Relaxed structures: P63/mmc SrIn2P2(0001) on P-3m1 La2O3(0001)

1 cell of SrIn2P2(0001) on 1 of La2O3(0001), with [2-1-10] along [11-20]; the film is strained by −4.5% and −4.5% in the plane and +2.9% along its normal. The learned potential PET-MAD placed the film on the substrate, for up to three pairs of terminations. DFT then relaxed up to 6 Å on each side of the interface, with the rest of the substrate held and the rest of the film rigid, and the same atoms of each slab alone.

The interface (6 In, 6 La, 9 O, 6 P and 3 Sr atoms), relaxed in r2SCAN+rVV10:
30
Lattice="3.9241 0 0 -1.9621 3.3984 0 0 0 57.6" pbc="T T F"
O -0.001 2.262 6.952
La 1.959 1.127 7.58
O 0.003 0.007 9.115
La -0.003 2.263 10.609
O 1.964 1.134 11.282
O 0 2.266 13.048
La 1.962 1.133 13.706
O 0 0 15.197
La 0 2.266 16.687
O 1.962 1.133 17.346
O 0.001 2.266 19.13
La 1.962 1.133 19.789
O 0.003 0.001 21.272
La 0.002 2.272 22.78
O 1.966 1.137 23.333
In 0.021 0.011 25.667
P 0.022 2.276 26.844
Sr 1.983 1.145 28.873
P 0.022 0.013 30.864
In 0.022 2.278 32.065
In 0.023 2.273 34.841
P 0.023 0.008 36.042
Sr 1.984 1.141 38.055
P 0.023 2.273 40.068
In 0.023 0.008 41.268
In 0.022 0.013 44.044
P 0.022 2.279 45.246
Sr 1.984 1.147 47.306
P 0.022 0.013 49.271
In 0.022 2.279 50.553

The strained slab of P63/mmc SrIn2P2(0001) alone (6 In, 6 P and 3 Sr atoms), relaxed in r2SCAN+rVV10:
15
Lattice="3.9241 0 0 -1.9621 3.3984 0 0 0 38.4" pbc="T T F"
In 0.028 0.017 6.787
P 0.027 2.283 7.988
Sr 1.989 1.15 10.008
P 0.027 0.018 12.008
In 0.027 2.283 13.208
In 0.028 2.279 15.985
P 0.028 0.013 17.186
Sr 1.989 1.146 19.199
P 0.027 2.278 21.212
In 0.027 0.013 22.412
In 0.027 0.018 25.188
P 0.027 2.284 26.39
Sr 1.989 1.153 28.45
P 0.026 0.019 30.415
In 0.026 2.285 31.697
